Relaxed structures: Fm-3m Rb2PbCl6(110) on F-43m ZnSe(110)

1 cell of Rb2PbCl6(110) on 3 of ZnSe(110), with [1-10] along [1-1-2]; the film is strained by −3.6% and −3.6% in the plane and +3.5% along its normal. The learned potential PET-MAD placed the film on the substrate, for up to three pairs of terminations. DFT then relaxed up to 6 Å on each side of the interface, with the rest of the substrate held and the rest of the film rigid, and the same atoms of each slab alone.

The interface (42 Cl, 7 Pb, 14 Rb, 30 Se and 30 Zn atoms), relaxed in r2SCAN+rVV10:
123
Lattice="3.9914 5.6447 0 -7.9828 5.6447 0 0 0 60.48" pbc="T T F"
Se -3.995 4.356 7.191
Se -0.003 4.356 7.191
Se -3.995 10.001 7.191
Zn -2 3.236 7.823
Zn 1.991 3.236 7.823
Zn -2 8.88 7.823
Zn -3.991 5.633 9.26
Zn 0.001 5.633 9.26
Zn -3.991 11.277 9.26
Se -5.988 7.052 9.361
Se -1.996 7.052 9.361
Se 1.995 7.052 9.361
Se -3.991 4.252 11.316
Se 0 4.252 11.316
Se -3.991 9.897 11.316
Zn -1.994 2.833 11.359
Zn 1.997 2.833 11.359
Zn -1.994 8.478 11.359
Zn 0 0 13.329
Se -1.996 1.411 13.329
Zn -3.991 5.645 13.329
Zn 0 5.645 13.329
Se -5.987 7.056 13.329
Se -1.996 7.056 13.329
Zn -1.996 2.822 15.325
Zn 1.996 2.822 15.325
Se -3.991 4.234 15.325
Se 0 4.234 15.325
Zn -1.996 8.467 15.325
Se -3.991 9.878 15.325
Zn 0 0 17.32
Se -1.996 1.411 17.32
Zn -3.991 5.645 17.32
Zn 0 5.645 17.32
Se -5.987 7.056 17.32
Se -1.996 7.056 17.32
Zn -1.996 2.822 19.316
Zn 1.996 2.822 19.316
Se -3.991 4.234 19.316
Se 0 4.234 19.316
Zn -1.996 8.467 19.316
Se -3.991 9.878 19.316
Se -5.974 6.989 21.223
Zn -3.934 5.615 21.34
Zn 3.958 5.641 21.316
Zn -0.006 5.659 21.29
Se -1.985 7.087 21.345
Se -2.003 1.44 21.352
Zn 2.014 2.866 23.083
Se -0.005 4.213 23.269
Se -3.973 9.852 23.296
Se -3.995 4.264 23.383
Zn -1.98 8.409 23.44
Zn -2.003 2.762 23.456
Zn 0.079 6.014 24.864
Se -5.939 6.904 24.97
Zn 3.831 5.602 25.287
Zn -3.657 5.588 25.426
Se -1.954 1.513 25.529
Se -1.885 7.184 25.509
Cl 1.535 2.924 26.323
Cl -3.633 10.257 27.265
Cl -3.762 4.543 27.389
Pb -5.837 6.731 28.874
Rb -1.755 8.167 29.191
Cl 0.023 2.586 29.305
Rb 2.186 5.366 29.597
Cl -4.605 8.099 30.786
Cl -6.602 5.226 30.862
Cl -2.938 2.677 31.065
Cl -0.976 5.432 31.053
Rb 0.283 2.473 32.723
Cl 2.153 5.38 32.839
Pb 0.081 6.847 32.903
Rb -3.934 5.464 32.968
Cl -1.956 8.28 32.992
Cl -2.847 2.598 34.706
Cl -0.883 5.381 34.708
Cl -6.872 5.378 34.773
Cl -4.837 8.238 34.771
Cl 0.08 2.626 36.591
Cl -3.809 5.359 36.597
Rb 2.102 5.421 36.597
Pb -5.858 6.812 36.594
Rb -1.84 8.208 36.6
Cl -6.87 5.381 38.418
Cl -4.842 8.243 38.416
Cl -2.841 2.594 38.481
Cl -0.884 5.378 38.483
Rb 0.156 2.563 40.31
Rb -3.885 5.421 40.307
Cl 2.178 5.359 40.307
Pb 0.129 6.812 40.304
Cl -1.916 8.271 40.301
Cl -2.847 2.598 42.126
Cl -0.883 5.381 42.128
Cl -6.872 5.378 42.193
Cl -4.837 8.238 42.191
Cl 0.08 2.626 44.011
Cl -3.809 5.359 44.017
Rb 2.102 5.421 44.017
Pb -5.858 6.812 44.014
Rb -1.84 8.208 44.02
Cl -6.87 5.381 45.838
Cl -4.842 8.243 45.836
Cl -2.841 2.594 45.901
Cl -0.884 5.378 45.903
Rb 0.181 2.543 47.74
Rb -3.909 5.436 47.738
Cl 2.187 5.353 47.73
Pb 0.131 6.812 47.717
Cl -1.927 8.273 47.723
Cl -2.852 2.594 49.557
Cl -6.838 5.411 49.65
Cl -0.88 5.387 49.558
Cl -4.861 8.197 49.645
Rb 2.21 5.34 51.237
Rb -1.945 8.282 51.254
Cl 0.051 2.635 51.466
Cl -3.777 5.341 51.487
Pb -5.855 6.81 51.569
Cl -4.804 8.319 53.241
Cl -6.913 5.317 53.25

The strained slab of Fm-3m Rb2PbCl6(110) alone (42 Cl, 7 Pb and 14 Rb atoms), relaxed in r2SCAN+rVV10:
63
Lattice="3.9914 5.6447 0 -7.9828 5.6447 0 0 0 40.32" pbc="T T F"
Cl -6.922 5.28 7.234
Cl -4.783 8.306 7.235
Pb -5.851 6.792 8.897
Cl 0.058 2.613 9.011
Cl -3.777 5.325 9.004
Rb 2.216 5.32 9.227
Rb -1.943 8.263 9.22
Cl -6.837 5.394 10.826
Cl -4.861 8.186 10.826
Cl -2.841 2.579 10.923
Cl -0.879 5.358 10.924
Rb 0.197 2.515 12.712
Cl 2.192 5.335 12.743
Rb -3.915 5.423 12.711
Pb 0.136 6.792 12.747
Cl -1.92 8.249 12.741
Cl -2.842 2.579 14.56
Cl -6.867 5.359 14.627
Cl -0.878 5.362 14.562
Cl -4.832 8.219 14.625
Cl 0.085 2.607 16.445
Pb -5.853 6.793 16.448
Cl -3.804 5.339 16.451
Rb 2.107 5.401 16.451
Rb -1.835 8.189 16.453
Cl -2.836 2.574 18.335
Cl -6.865 5.362 18.272
Cl -0.879 5.359 18.337
Cl -4.837 8.224 18.27
Rb 0.161 2.544 20.164
Cl 2.183 5.339 20.161
Rb -3.88 5.401 20.161
Pb 0.134 6.793 20.158
Cl -1.911 8.252 20.155
Cl -2.842 2.579 21.98
Cl -6.867 5.359 22.047
Cl -0.878 5.362 21.982
Cl -4.832 8.219 22.045
Cl 0.085 2.607 23.865
Cl -3.804 5.339 23.871
Rb 2.107 5.401 23.871
Pb -5.853 6.793 23.868
Rb -1.835 8.189 23.874
Cl -6.865 5.362 25.692
Cl -4.837 8.224 25.69
Cl -2.836 2.574 25.755
Cl -0.879 5.359 25.757
Rb 0.186 2.524 27.594
Cl 2.192 5.334 27.584
Rb -3.904 5.417 27.592
Pb 0.136 6.793 27.571
Cl -1.921 8.254 27.577
Cl -2.847 2.575 29.41
Cl -0.875 5.367 29.412
Cl -6.833 5.392 29.503
Cl -4.856 8.178 29.499
Rb 2.215 5.32 31.091
Rb -1.94 8.263 31.108
Cl 0.056 2.615 31.32
Cl -3.772 5.322 31.34
Pb -5.85 6.791 31.422
Cl -6.908 5.298 33.104
Cl -4.799 8.299 33.095
